Relaxed structures from a DFT study of these cases:
- a 2-atom Bi cluster on bare NiSi(010), in the setting Pnma, whose b is the shortest axis
- a single Bi adatom on bare NiSi(010), in the setting Pnma, whose b is the shortest axis
- a 3-atom Bi cluster on bare NiSi(010), in the setting Pnma, whose b is the shortest axis

They can include metastable forms and reference structures, such as a clean host or a free molecule. Learned potentials proposed many of the starting structures, and made any amorphous part.

A slab (BiNi40Si40), relaxed in r2SCAN+rVV10 with the first 32 atoms held:
81
Lattice="10.1792 0 0 0 11.0949 0 0 0 25.1" pbc="T T F"
Si 4.181 0.468 2
Si 9.271 0.468 2
Si 1.636 2.305 2
Si 6.726 2.305 2
Ni 5.048 3.819 2
Ni 10.138 3.819 2
Ni 2.504 4.502 2
Ni 7.593 4.502 2
Si 4.181 6.016 2
Si 9.271 6.016 2
Si 1.636 7.853 2
Si 6.726 7.853 2
Ni 5.048 9.367 2
Ni 10.138 9.367 2
Ni 2.504 10.049 2
Ni 7.593 10.049 2
Ni 2.586 1.046 3.674
Ni 7.676 1.046 3.674
Ni 0.041 1.728 3.674
Ni 5.131 1.728 3.674
Si 3.453 3.242 3.674
Si 8.543 3.242 3.674
Si 0.908 5.079 3.674
Si 5.998 5.079 3.674
Ni 2.586 6.593 3.674
Ni 7.676 6.593 3.674
Ni 0.041 7.276 3.674
Ni 5.131 7.276 3.674
Si 3.453 8.79 3.674
Si 8.543 8.79 3.674
Si 0.908 10.627 3.674
Si 5.998 10.627 3.674
Si 4.184 5.86 5.211
Si 9.27 5.871 5.211
Si 1.633 8.001 5.206
Si 6.725 8.003 5.212
Ni 10.102 9.449 5.323
Si 4.162 0.561 5.426
Si 9.249 0.56 5.414
Si 1.621 2.209 5.427
Si 6.711 2.213 5.427
Ni 5.029 3.727 5.376
Ni 10.122 3.737 5.362
Ni 2.475 4.397 5.368
Ni 7.565 4.414 5.353
Ni 5.022 9.464 5.366
Ni 2.483 10.133 5.379
Ni 7.578 10.136 5.37
Ni 2.59 6.605 6.644
Ni 7.679 6.619 6.667
Ni 0.046 7.261 6.661
Ni 5.134 7.258 6.664
Si 0.886 5.156 6.919
Si 5.978 5.156 6.918
Si 3.437 8.718 6.928
Si 8.541 8.729 6.925
Si 0.906 10.521 7.14
Ni 2.534 1.07 7.223
Ni 7.645 1.102 7.234
Ni 0.005 1.682 7.197
Ni 5.084 1.677 7.234
Si 3.443 3.288 7.182
Si 8.603 3.322 7.159
Si 6.02 10.572 7.163
Ni 2.462 4.929 8.524
Ni 7.57 4.927 8.516
Ni 5.025 8.965 8.526
Si 6.688 2.756 8.599
Ni 4.968 4.161 8.585
Ni 10.069 4.203 8.621
Si 4.275 6.388 8.607
Si 9.349 6.434 8.623
Si 1.766 7.503 8.582
Si 6.835 7.507 8.606
Ni 10.101 8.913 8.567
Ni 2.433 9.74 8.606
Ni 7.542 9.735 8.591
Si 9.268 0.064 8.683
Si 1.579 2.715 8.72
Si 4.227 0.076 8.776
Bi 2.189 0.662 10.374

A slab (BiNi40Si40), relaxed in r2SCAN+rVV10 with the first 32 atoms held:
81
Lattice="10.1792 0 0 0 11.0949 0 0 0 25.1" pbc="T T F"
Si 4.181 0.468 2
Si 9.271 0.468 2
Si 1.636 2.305 2
Si 6.726 2.305 2
Ni 5.048 3.819 2
Ni 10.138 3.819 2
Ni 2.504 4.502 2
Ni 7.593 4.502 2
Si 4.181 6.016 2
Si 9.271 6.016 2
Si 1.636 7.853 2
Si 6.726 7.853 2
Ni 5.048 9.367 2
Ni 10.138 9.367 2
Ni 2.504 10.049 2
Ni 7.593 10.049 2
Ni 2.586 1.046 3.674
Ni 7.676 1.046 3.674
Ni 0.041 1.728 3.674
Ni 5.131 1.728 3.674
Si 3.453 3.242 3.674
Si 8.543 3.242 3.674
Si 0.908 5.079 3.674
Si 5.998 5.079 3.674
Ni 2.586 6.593 3.674
Ni 7.676 6.593 3.674
Ni 0.041 7.276 3.674
Ni 5.131 7.276 3.674
Si 3.453 8.79 3.674
Si 8.543 8.79 3.674
Si 0.908 10.627 3.674
Si 5.998 10.627 3.674
Si 4.171 0.321 5.209
Si 9.278 0.315 5.206
Si 1.64 2.458 5.216
Si 6.721 2.462 5.2
Ni 7.558 9.97 5.324
Ni 5.016 3.92 5.364
Ni 10.112 3.921 5.379
Ni 2.486 4.597 5.381
Ni 7.576 4.584 5.353
Si 4.168 6.126 5.446
Si 9.26 6.108 5.418
Si 1.627 7.748 5.435
Si 6.698 7.769 5.395
Ni 5.028 9.282 5.379
Ni 10.123 9.279 5.381
Ni 2.472 9.951 5.363
Ni 7.678 1.065 6.636
Ni 2.583 1.059 6.682
Ni 0.048 1.704 6.661
Ni 5.128 1.708 6.662
Si 3.425 3.172 6.926
Si 8.52 3.161 6.922
Si 5.989 10.69 6.93
Si 0.883 10.677 6.958
Ni 7.651 6.645 7.147
Si 8.521 8.892 7.132
Si 0.899 5.041 7.192
Si 6.069 5.009 7.164
Ni 10.167 7.25 7.222
Si 3.517 8.865 7.168
Ni 2.539 6.659 7.293
Ni 5.119 7.214 7.283
Ni 5.028 3.416 8.506
Ni 10.096 3.394 8.528
Ni 2.497 10.45 8.535
Ni 7.554 10.513 8.549
Si 4.303 0.807 8.61
Si 9.386 0.81 8.59
Si 6.785 1.865 8.609
Si 1.739 1.961 8.61
Ni 7.516 4.088 8.629
Ni 2.429 4.187 8.594
Si 4.165 5.574 8.638
Ni 5.026 9.686 8.626
Si 9.204 5.571 8.72
Si 6.759 8.24 8.749
Si 1.656 8.298 8.71
Ni 10.045 9.63 8.656
Bi 9.05 7.756 10.299

A slab (BiNi40Si40), relaxed in r2SCAN+rVV10 with the first 32 atoms held:
81
Lattice="10.1792 0 0 0 11.0949 0 0 0 25.1" pbc="T T F"
Si 4.181 0.468 2
Si 9.271 0.468 2
Si 1.636 2.305 2
Si 6.726 2.305 2
Ni 5.048 3.819 2
Ni 10.138 3.819 2
Ni 2.504 4.502 2
Ni 7.593 4.502 2
Si 4.181 6.016 2
Si 9.271 6.016 2
Si 1.636 7.853 2
Si 6.726 7.853 2
Ni 5.048 9.367 2
Ni 10.138 9.367 2
Ni 2.504 10.049 2
Ni 7.593 10.049 2
Ni 2.586 1.046 3.674
Ni 7.676 1.046 3.674
Ni 0.041 1.728 3.674
Ni 5.131 1.728 3.674
Si 3.453 3.242 3.674
Si 8.543 3.242 3.674
Si 0.908 5.079 3.674
Si 5.998 5.079 3.674
Ni 2.586 6.593 3.674
Ni 7.676 6.593 3.674
Ni 0.041 7.276 3.674
Ni 5.131 7.276 3.674
Si 3.453 8.79 3.674
Si 8.543 8.79 3.674
Si 0.908 10.627 3.674
Si 5.998 10.627 3.674
Si 4.182 0.322 5.22
Si 9.273 0.333 5.22
Si 1.635 2.445 5.214
Si 6.724 2.447 5.22
Ni 10.105 3.898 5.328
Ni 5.022 3.91 5.368
Ni 2.484 4.58 5.375
Ni 7.58 4.581 5.368
Si 4.165 6.103 5.415
Si 9.255 6.102 5.409
Si 1.62 7.763 5.418
Si 6.712 7.77 5.416
Ni 5.03 9.282 5.374
Ni 10.121 9.29 5.363
Ni 2.476 9.95 5.373
Ni 7.567 9.967 5.354
Ni 2.586 1.056 6.675
Ni 7.678 1.067 6.688
Ni 0.05 1.717 6.691
Ni 5.131 1.712 6.694
Si 3.431 3.179 6.941
Si 8.541 3.183 6.937
Si 0.882 10.695 6.936
Si 5.977 10.698 6.929
Si 0.911 4.989 7.14
Si 6.015 5.04 7.153
Ni 2.546 6.615 7.194
Ni 7.649 6.645 7.215
Ni 0.012 7.228 7.196
Ni 5.092 7.233 7.218
Si 3.434 8.816 7.175
Si 8.602 8.857 7.154
Ni 5.027 3.475 8.514
Ni 2.459 10.414 8.516
Ni 7.574 10.426 8.51
Si 4.253 0.787 8.603
Si 9.339 0.846 8.622
Si 1.763 2.01 8.587
Si 6.815 1.995 8.6
Ni 10.102 3.42 8.565
Ni 2.442 4.236 8.611
Ni 7.539 4.216 8.585
Si 6.695 8.272 8.606
Ni 4.97 9.667 8.577
Ni 10.075 9.711 8.625
Si 9.259 5.638 8.677
Si 1.587 8.214 8.745
Si 4.239 5.662 8.776
Bi 2.282 6.221 10.444

A slab (BiNi40Si40), relaxed in RPBE with the first 32 atoms held:
81
Lattice="10.1792 0 0 0 11.0949 0 0 0 25.1" pbc="T T F"
Si 4.181 0.468 2
Si 9.271 0.468 2
Si 1.636 2.305 2
Si 6.726 2.305 2
Ni 5.048 3.819 2
Ni 10.138 3.819 2
Ni 2.504 4.502 2
Ni 7.593 4.502 2
Si 4.181 6.016 2
Si 9.271 6.016 2
Si 1.636 7.853 2
Si 6.726 7.853 2
Ni 5.048 9.367 2
Ni 10.138 9.367 2
Ni 2.504 10.049 2
Ni 7.593 10.049 2
Ni 2.586 1.046 3.674
Ni 7.676 1.046 3.674
Ni 0.041 1.728 3.674
Ni 5.131 1.728 3.674
Si 3.453 3.242 3.674
Si 8.543 3.242 3.674
Si 0.908 5.079 3.674
Si 5.998 5.079 3.674
Ni 2.586 6.593 3.674
Ni 7.676 6.593 3.674
Ni 0.041 7.276 3.674
Ni 5.131 7.276 3.674
Si 3.453 8.79 3.674
Si 8.543 8.79 3.674
Si 0.908 10.627 3.674
Si 5.998 10.627 3.674
Si 4.181 0.365 5.306
Si 9.284 0.355 5.298
Si 1.655 2.419 5.311
Si 6.732 2.415 5.299
Ni 5.014 3.913 5.413
Ni 10.114 3.923 5.444
Ni 2.48 4.606 5.443
Ni 7.57 4.587 5.423
Ni 10.118 9.272 5.443
Ni 2.472 9.952 5.423
Ni 7.558 9.967 5.395
Si 9.269 6.14 5.495
Si 4.18 6.161 5.535
Si 1.643 7.712 5.52
Si 6.707 7.731 5.48
Ni 5.021 9.276 5.452
Ni 7.699 1.064 6.83
Ni 0.068 1.702 6.836
Ni 5.148 1.709 6.848
Ni 2.603 1.064 6.863
Si 3.439 3.228 7.072
Si 8.537 3.209 7.063
Si 0.899 10.628 7.098
Si 6.002 10.643 7.081
Si 0.905 4.987 7.333
Si 6.038 4.953 7.287
Ni 7.658 6.623 7.286
Ni 0.01 7.248 7.348
Si 3.497 8.912 7.302
Si 8.53 8.922 7.272
Ni 2.552 6.649 7.439
Ni 5.122 7.213 7.438
Si 9.444 0.822 8.836
Ni 5.013 3.375 8.782
Ni 10.087 3.364 8.792
Ni 7.513 4.111 8.83
Ni 2.431 4.179 8.833
Ni 5.021 9.669 8.842
Ni 2.482 10.483 8.801
Ni 7.561 10.524 8.807
Si 4.339 0.827 8.858
Si 1.785 1.927 8.874
Si 6.837 1.861 8.868
Si 4.193 5.597 8.879
Si 9.228 5.612 8.914
Si 6.792 8.204 8.935
Ni 10.06 9.623 8.882
Si 1.69 8.259 8.952
Bi 9.043 7.762 10.602

A slab (Bi2Ni40Si40), relaxed in r2SCAN+rVV10 with the first 32 atoms held:
82
Lattice="10.1792 0 0 0 11.0949 0 0 0 25.1" pbc="T T F"
Si 4.181 0.468 2
Si 9.271 0.468 2
Si 1.636 2.305 2
Si 6.726 2.305 2
Ni 5.048 3.819 2
Ni 10.138 3.819 2
Ni 2.504 4.502 2
Ni 7.593 4.502 2
Si 4.181 6.016 2
Si 9.271 6.016 2
Si 1.636 7.853 2
Si 6.726 7.853 2
Ni 5.048 9.367 2
Ni 10.138 9.367 2
Ni 2.504 10.049 2
Ni 7.593 10.049 2
Ni 2.586 1.046 3.674
Ni 7.676 1.046 3.674
Ni 0.041 1.728 3.674
Ni 5.131 1.728 3.674
Si 3.453 3.242 3.674
Si 8.543 3.242 3.674
Si 0.908 5.079 3.674
Si 5.998 5.079 3.674
Ni 2.586 6.593 3.674
Ni 7.676 6.593 3.674
Ni 0.041 7.276 3.674
Ni 5.131 7.276 3.674
Si 3.453 8.79 3.674
Si 8.543 8.79 3.674
Si 0.908 10.627 3.674
Si 5.998 10.627 3.674
Si 4.189 5.868 5.204
Si 9.262 5.863 5.21
Si 1.629 8.006 5.204
Si 6.729 8.007 5.21
Ni 2.468 4.429 5.317
Si 4.177 0.561 5.417
Si 9.263 0.569 5.438
Si 1.609 2.231 5.389
Si 6.716 2.203 5.434
Ni 5.033 3.731 5.388
Ni 10.115 3.731 5.383
Ni 7.561 4.397 5.376
Ni 5.018 9.464 5.36
Ni 10.104 9.464 5.369
Ni 2.494 10.132 5.35
Ni 7.573 10.147 5.384
Ni 2.592 6.612 6.636
Ni 7.672 6.606 6.663
Ni 0.035 7.255 6.659
Ni 5.143 7.258 6.66
Si 0.898 5.15 6.922
Si 3.439 8.704 6.915
Si 8.508 8.725 6.933
Si 5.969 5.143 6.95
Ni 2.565 1.097 7.127
Si 3.448 3.35 7.122
Si 0.959 10.572 7.144
Ni 7.635 1.09 7.247
Ni 5.082 1.692 7.232
Si 8.575 3.287 7.172
Si 5.996 10.556 7.177
Ni 0.035 1.671 7.258
Ni 7.585 4.898 8.514
Ni 2.475 4.963 8.538
Ni 5.004 8.922 8.546
Ni 10.126 8.976 8.489
Ni 10.101 4.136 8.602
Si 4.303 6.36 8.591
Si 9.379 6.36 8.604
Si 1.692 7.414 8.604
Si 6.867 7.538 8.593
Ni 2.416 9.648 8.603
Ni 7.53 9.777 8.631
Si 4.105 0.022 8.687
Si 1.665 2.703 8.713
Ni 4.979 4.078 8.658
Si 9.362 0.072 8.753
Si 6.778 2.724 8.809
Bi 3.962 2.219 10.27
Bi 7.49 0.682 10.479

A slab (Bi2Ni40Si40), relaxed in r2SCAN+rVV10 with the first 32 atoms held:
82
Lattice="10.1792 0 0 0 11.0949 0 0 0 25.1" pbc="T T F"
Si 4.181 0.468 2
Si 9.271 0.468 2
Si 1.636 2.305 2
Si 6.726 2.305 2
Ni 5.048 3.819 2
Ni 10.138 3.819 2
Ni 2.504 4.502 2
Ni 7.593 4.502 2
Si 4.181 6.016 2
Si 9.271 6.016 2
Si 1.636 7.853 2
Si 6.726 7.853 2
Ni 5.048 9.367 2
Ni 10.138 9.367 2
Ni 2.504 10.049 2
Ni 7.593 10.049 2
Ni 2.586 1.046 3.674
Ni 7.676 1.046 3.674
Ni 0.041 1.728 3.674
Ni 5.131 1.728 3.674
Si 3.453 3.242 3.674
Si 8.543 3.242 3.674
Si 0.908 5.079 3.674
Si 5.998 5.079 3.674
Ni 2.586 6.593 3.674
Ni 7.676 6.593 3.674
Ni 0.041 7.276 3.674
Ni 5.131 7.276 3.674
Si 3.453 8.79 3.674
Si 8.543 8.79 3.674
Si 0.908 10.627 3.674
Si 5.998 10.627 3.674
Si 4.192 0.329 5.212
Si 9.262 0.324 5.217
Si 1.63 2.451 5.21
Si 6.73 2.45 5.219
Ni 2.494 4.579 5.349
Ni 2.469 9.981 5.316
Ni 5.018 3.909 5.358
Ni 10.105 3.911 5.368
Ni 7.574 4.594 5.379
Si 4.179 6.098 5.407
Si 9.265 6.111 5.432
Si 1.611 7.785 5.383
Si 6.72 7.759 5.425
Ni 5.034 9.284 5.384
Ni 10.115 9.283 5.38
Ni 7.561 9.951 5.374
Ni 2.593 1.062 6.653
Ni 7.673 1.058 6.689
Ni 0.035 1.709 6.679
Ni 5.145 1.712 6.687
Si 3.438 3.158 6.923
Si 8.507 3.182 6.937
Si 0.898 10.693 6.928
Si 5.968 10.685 6.958
Si 0.953 5.039 7.134
Ni 2.569 6.641 7.118
Si 3.447 8.886 7.113
Si 5.992 5.022 7.166
Ni 7.639 6.633 7.227
Ni 0.038 7.225 7.249
Ni 5.09 7.242 7.203
Si 8.568 8.82 7.161
Ni 5.002 3.424 8.537
Ni 10.128 3.469 8.479
Ni 7.586 10.404 8.506
Ni 2.473 10.48 8.534
Si 4.298 0.776 8.592
Si 9.372 0.775 8.602
Si 1.682 1.893 8.6
Si 6.856 2.032 8.59
Ni 2.416 4.128 8.594
Ni 7.533 4.259 8.622
Ni 10.102 9.652 8.592
Si 4.105 5.602 8.687
Si 1.673 8.232 8.717
Ni 4.976 9.597 8.654
Si 9.363 5.648 8.756
Si 6.775 8.247 8.812
Bi 3.955 7.769 10.3
Bi 7.494 6.228 10.496

A slab (Bi2Ni40Si40), relaxed in RPBE with the first 32 atoms held:
82
Lattice="10.1792 0 0 0 11.0949 0 0 0 25.1" pbc="T T F"
Si 4.181 0.468 2
Si 9.271 0.468 2
Si 1.636 2.305 2
Si 6.726 2.305 2
Ni 5.048 3.819 2
Ni 10.138 3.819 2
Ni 2.504 4.502 2
Ni 7.593 4.502 2
Si 4.181 6.016 2
Si 9.271 6.016 2
Si 1.636 7.853 2
Si 6.726 7.853 2
Ni 5.048 9.367 2
Ni 10.138 9.367 2
Ni 2.504 10.049 2
Ni 7.593 10.049 2
Ni 2.586 1.046 3.674
Ni 7.676 1.046 3.674
Ni 0.041 1.728 3.674
Ni 5.131 1.728 3.674
Si 3.453 3.242 3.674
Si 8.543 3.242 3.674
Si 0.908 5.079 3.674
Si 5.998 5.079 3.674
Ni 2.586 6.593 3.674
Ni 7.676 6.593 3.674
Ni 0.041 7.276 3.674
Ni 5.131 7.276 3.674
Si 3.453 8.79 3.674
Si 8.543 8.79 3.674
Si 0.908 10.627 3.674
Si 5.998 10.627 3.674
Si 4.197 0.362 5.298
Si 9.272 0.351 5.3
Si 1.642 2.421 5.296
Si 6.739 2.422 5.301
Ni 5.019 3.923 5.43
Ni 10.102 3.922 5.435
Ni 2.485 4.593 5.418
Ni 7.572 4.607 5.443
Ni 7.56 9.937 5.448
Ni 2.469 9.971 5.389
Si 4.186 6.141 5.492
Si 9.278 6.159 5.522
Si 1.623 7.739 5.473
Si 6.731 7.716 5.507
Ni 5.028 9.273 5.45
Ni 10.108 9.266 5.455
Ni 2.609 1.069 6.824
Ni 7.692 1.059 6.84
Ni 0.055 1.705 6.834
Ni 5.159 1.715 6.839
Si 3.449 3.213 7.062
Si 8.515 3.226 7.082
Si 0.913 10.646 7.073
Si 5.978 10.647 7.095
Si 0.948 4.976 7.288
Si 6.001 4.972 7.312
Ni 2.58 6.634 7.277
Ni 5.115 7.243 7.346
Si 3.456 8.929 7.264
Si 8.565 8.878 7.325
Ni 7.657 6.632 7.373
Ni 0.044 7.222 7.419
Si 4.352 0.821 8.831
Si 9.411 0.831 8.84
Si 6.897 1.97 8.835
Ni 4.999 3.375 8.794
Ni 10.109 3.404 8.751
Ni 2.425 4.123 8.824
Ni 10.107 9.676 8.83
Ni 2.478 10.523 8.791
Ni 7.569 10.467 8.775
Si 1.734 1.867 8.852
Ni 7.527 4.228 8.864
Si 4.145 5.62 8.897
Si 1.708 8.225 8.918
Ni 4.986 9.623 8.885
Si 9.36 5.648 8.965
Si 6.788 8.228 9.033
Bi 3.98 7.771 10.594
Bi 7.519 6.233 10.802

A slab (Bi3Ni40Si40), relaxed in r2SCAN+rVV10 with the first 32 atoms held:
83
Lattice="10.1792 0 0 0 11.0949 0 0 0 25.1" pbc="T T F"
Si 4.181 0.468 2
Si 9.271 0.468 2
Si 1.636 2.305 2
Si 6.726 2.305 2
Ni 5.048 3.819 2
Ni 10.138 3.819 2
Ni 2.504 4.502 2
Ni 7.593 4.502 2
Si 4.181 6.016 2
Si 9.271 6.016 2
Si 1.636 7.853 2
Si 6.726 7.853 2
Ni 5.048 9.367 2
Ni 10.138 9.367 2
Ni 2.504 10.049 2
Ni 7.593 10.049 2
Ni 2.586 1.046 3.674
Ni 7.676 1.046 3.674
Ni 0.041 1.728 3.674
Ni 5.131 1.728 3.674
Si 3.453 3.242 3.674
Si 8.543 3.242 3.674
Si 0.908 5.079 3.674
Si 5.998 5.079 3.674
Ni 2.586 6.593 3.674
Ni 7.676 6.593 3.674
Ni 0.041 7.276 3.674
Ni 5.131 7.276 3.674
Si 3.453 8.79 3.674
Si 8.543 8.79 3.674
Si 0.908 10.627 3.674
Si 5.998 10.627 3.674
Si 4.192 0.373 5.239
Si 9.259 0.366 5.241
Si 1.639 2.411 5.285
Si 6.727 2.403 5.254
Si 1.607 7.848 5.321
Ni 5.042 9.31 5.341
Ni 2.471 10.039 5.29
Ni 5.035 3.881 5.392
Ni 10.124 3.887 5.434
Ni 2.517 4.552 5.413
Ni 7.578 4.554 5.359
Si 4.193 6.073 5.378
Si 9.283 6.071 5.399
Si 6.716 7.793 5.365
Ni 10.099 9.3 5.36
Ni 7.572 9.969 5.378
Ni 7.671 1.038 6.775
Ni 2.599 1.065 6.776
Ni 5.174 1.646 6.778
Ni 0.012 1.674 6.799
Si 0.903 10.642 6.917
Si 3.499 3.111 7.019
Si 8.458 3.201 7.014
Ni 2.585 6.748 6.976
Si 3.444 8.913 7.03
Si 5.957 10.611 6.982
Ni 7.667 6.607 7.101
Ni 5.142 7.276 7.085
Si 8.571 8.786 7.127
Si 6.036 5.026 7.155
Si 1.082 5.077 7.153
Ni 0.05 7.2 7.215
Ni 3.958 5.083 8.046
Ni 0.023 3.583 8.4
Ni 7.542 10.259 8.519
Si 9.27 5.625 8.605
Ni 4.948 9.422 8.64
Ni 10.125 9.525 8.57
Ni 2.469 10.382 8.561
Si 4.32 0.63 8.682
Si 9.288 0.577 8.657
Si 1.418 1.418 8.743
Si 6.983 1.96 8.719
Si 1.722 8.137 8.711
Ni 7.428 4.276 8.764
Si 6.767 8.109 8.753
Ni 4.983 2.932 8.866
Si 3.915 7.213 9.102
Bi 2.301 3.753 9.832
Bi 5.26 4.961 10.552
Bi 7.864 6.536 10.688

A slab (Bi3Ni40Si40), relaxed in r2SCAN+rVV10 with the first 32 atoms held:
83
Lattice="10.1792 0 0 0 11.0949 0 0 0 25.1" pbc="T T F"
Si 4.181 0.468 2
Si 9.271 0.468 2
Si 1.636 2.305 2
Si 6.726 2.305 2
Ni 5.048 3.819 2
Ni 10.138 3.819 2
Ni 2.504 4.502 2
Ni 7.593 4.502 2
Si 4.181 6.016 2
Si 9.271 6.016 2
Si 1.636 7.853 2
Si 6.726 7.853 2
Ni 5.048 9.367 2
Ni 10.138 9.367 2
Ni 2.504 10.049 2
Ni 7.593 10.049 2
Ni 2.586 1.046 3.674
Ni 7.676 1.046 3.674
Ni 0.041 1.728 3.674
Ni 5.131 1.728 3.674
Si 3.453 3.242 3.674
Si 8.543 3.242 3.674
Si 0.908 5.079 3.674
Si 5.998 5.079 3.674
Ni 2.586 6.593 3.674
Ni 7.676 6.593 3.674
Ni 0.041 7.276 3.674
Ni 5.131 7.276 3.674
Si 3.453 8.79 3.674
Si 8.543 8.79 3.674
Si 0.908 10.627 3.674
Si 5.998 10.627 3.674
Si 4.166 5.923 5.248
Ni 5.019 3.768 5.336
Si 9.266 5.944 5.278
Si 1.634 7.904 5.29
Si 6.742 7.946 5.252
Ni 5.034 9.414 5.343
Ni 10.129 9.411 5.349
Si 4.16 0.504 5.362
Si 9.271 0.531 5.398
Si 1.634 2.248 5.396
Si 6.721 2.273 5.366
Ni 10.139 3.777 5.356
Ni 2.485 4.452 5.35
Ni 7.565 4.454 5.37
Ni 2.489 10.088 5.379
Ni 7.583 10.107 5.36
Ni 7.641 6.597 6.821
Ni 5.158 7.242 6.758
Ni 2.619 6.596 6.883
Ni 0.05 7.254 6.878
Si 3.466 8.725 6.949
Si 8.525 8.729 6.943
Si 0.923 5.112 6.975
Si 5.929 5.075 6.985
Ni 7.649 1.093 7.112
Ni 5.113 1.712 7.056
Si 3.463 3.294 7.118
Si 8.591 3.303 7.108
Si 0.931 10.638 7.076
Si 5.979 10.61 7.097
Ni 2.598 1.086 7.174
Ni 0.034 1.727 7.17
Ni 7.525 4.694 8.509
Ni 5.01 9.099 8.526
Ni 10.096 9.23 8.477
Ni 2.46 9.869 8.536
Ni 7.533 9.87 8.535
Si 9.226 0.229 8.63
Si 6.724 2.571 8.616
Ni 10.126 4.041 8.637
Si 4.343 6.244 8.628
Si 9.194 6.191 8.592
Si 1.657 7.74 8.634
Si 4.195 0.196 8.709
Si 1.634 2.507 8.718
Ni 4.961 3.988 8.75
Ni 2.517 4.78 8.656
Si 6.796 7.684 8.661
Bi 0.859 5.98 10.59
Bi 5.42 1.587 10.703
Bi 2.957 3.357 10.886

A slab (Bi3Ni40Si40), relaxed in r2SCAN+rVV10 with the first 32 atoms held:
83
Lattice="10.1792 0 0 0 11.0949 0 0 0 25.1" pbc="T T F"
Si 4.181 0.468 2
Si 9.271 0.468 2
Si 1.636 2.305 2
Si 6.726 2.305 2
Ni 5.048 3.819 2
Ni 10.138 3.819 2
Ni 2.504 4.502 2
Ni 7.593 4.502 2
Si 4.181 6.016 2
Si 9.271 6.016 2
Si 1.636 7.853 2
Si 6.726 7.853 2
Ni 5.048 9.367 2
Ni 10.138 9.367 2
Ni 2.504 10.049 2
Ni 7.593 10.049 2
Ni 2.586 1.046 3.674
Ni 7.676 1.046 3.674
Ni 0.041 1.728 3.674
Ni 5.131 1.728 3.674
Si 3.453 3.242 3.674
Si 8.543 3.242 3.674
Si 0.908 5.079 3.674
Si 5.998 5.079 3.674
Ni 2.586 6.593 3.674
Ni 7.676 6.593 3.674
Ni 0.041 7.276 3.674
Ni 5.131 7.276 3.674
Si 3.453 8.79 3.674
Si 8.543 8.79 3.674
Si 0.908 10.627 3.674
Si 5.998 10.627 3.674
Si 4.189 0.385 5.247
Si 9.253 0.363 5.248
Si 1.648 2.419 5.291
Si 6.732 2.392 5.258
Ni 5.041 3.863 5.349
Si 1.615 7.847 5.325
Ni 5.04 9.315 5.341
Ni 2.473 10.047 5.29
Ni 10.128 3.89 5.444
Ni 7.573 4.544 5.366
Ni 2.515 4.559 5.411
Si 4.198 6.065 5.366
Si 9.273 6.063 5.396
Si 6.702 7.78 5.375
Ni 10.099 9.296 5.366
Ni 7.569 9.96 5.39
Ni 7.669 1.037 6.801
Ni 2.608 1.095 6.798
Ni 0.018 1.68 6.795
Ni 5.169 1.659 6.79
Si 0.917 10.649 6.915
Si 3.533 3.177 7.032
Si 8.465 3.208 7.017
Ni 2.604 6.741 6.983
Si 3.443 8.909 7.032
Si 5.942 10.616 6.987
Ni 7.629 6.565 7.113
Ni 5.127 7.251 7.093
Si 8.555 8.739 7.12
Si 5.918 5.001 7.178
Si 1.126 5.069 7.195
Ni 0.05 7.191 7.196
Ni 3.871 5.103 8.254
Ni 0.041 3.582 8.406
Ni 10.11 9.516 8.547
Ni 7.54 10.21 8.489
Si 9.256 0.566 8.64
Si 9.268 5.612 8.579
Ni 4.942 9.418 8.645
Ni 2.46 10.383 8.564
Si 4.306 0.635 8.678
Si 6.989 2.012 8.723
Ni 7.404 4.302 8.74
Si 1.701 8.14 8.704
Si 1.378 1.406 8.754
Si 6.747 8.084 8.761
Ni 4.973 2.939 8.884
Si 3.89 7.258 9.132
Bi 2.261 3.702 9.927
Bi 5.26 4.914 10.612
Bi 7.855 6.503 10.669

A slab (Bi3Ni40Si40), relaxed in RPBE with the first 32 atoms held:
83
Lattice="10.1792 0 0 0 11.0949 0 0 0 25.1" pbc="T T F"
Si 4.181 0.468 2
Si 9.271 0.468 2
Si 1.636 2.305 2
Si 6.726 2.305 2
Ni 5.048 3.819 2
Ni 10.138 3.819 2
Ni 2.504 4.502 2
Ni 7.593 4.502 2
Si 4.181 6.016 2
Si 9.271 6.016 2
Si 1.636 7.853 2
Si 6.726 7.853 2
Ni 5.048 9.367 2
Ni 10.138 9.367 2
Ni 2.504 10.049 2
Ni 7.593 10.049 2
Ni 2.586 1.046 3.674
Ni 7.676 1.046 3.674
Ni 0.041 1.728 3.674
Ni 5.131 1.728 3.674
Si 3.453 3.242 3.674
Si 8.543 3.242 3.674
Si 0.908 5.079 3.674
Si 5.998 5.079 3.674
Ni 2.586 6.593 3.674
Ni 7.676 6.593 3.674
Ni 0.041 7.276 3.674
Ni 5.131 7.276 3.674
Si 3.453 8.79 3.674
Si 8.543 8.79 3.674
Si 0.908 10.627 3.674
Si 5.998 10.627 3.674
Si 4.198 0.435 5.345
Si 9.271 0.396 5.331
Si 6.727 2.36 5.335
Si 1.658 2.38 5.364
Ni 5.034 3.867 5.409
Ni 7.566 4.548 5.437
Si 4.207 6.102 5.447
Si 1.627 7.797 5.42
Ni 5.031 9.313 5.413
Ni 10.101 9.287 5.436
Ni 2.477 10.042 5.369
Ni 7.566 9.957 5.446
Ni 10.119 3.89 5.489
Ni 2.499 4.56 5.473
Si 9.276 6.098 5.479
Si 6.704 7.737 5.462
Ni 7.687 1.037 6.929
Ni 2.634 1.127 6.978
Ni 0.045 1.69 6.951
Ni 5.179 1.682 6.969
Ni 2.616 6.708 7.148
Si 0.93 10.623 7.061
Si 5.951 10.59 7.119
Si 8.466 3.247 7.16
Si 3.558 3.279 7.208
Si 3.447 8.938 7.178
Si 1.099 5.004 7.326
Si 5.881 4.955 7.33
Ni 7.638 6.561 7.268
Ni 0.049 7.192 7.342
Ni 5.136 7.24 7.269
Si 8.546 8.801 7.257
Ni 3.889 5.121 8.61
Ni 0.02 3.544 8.677
Ni 7.527 10.267 8.745
Si 9.279 5.634 8.804
Ni 10.092 9.549 8.775
Ni 2.464 10.38 8.794
Si 4.348 0.637 8.915
Si 9.279 0.647 8.879
Si 7.005 1.957 8.926
Si 1.686 8.12 8.879
Ni 4.957 9.434 8.87
Si 1.433 1.436 8.972
Ni 7.395 4.284 8.962
Si 6.782 8.073 8.96
Ni 4.98 2.915 9.17
Si 3.902 7.302 9.379
Bi 2.268 3.685 10.288
Bi 5.304 4.908 10.976
Bi 7.912 6.561 10.953
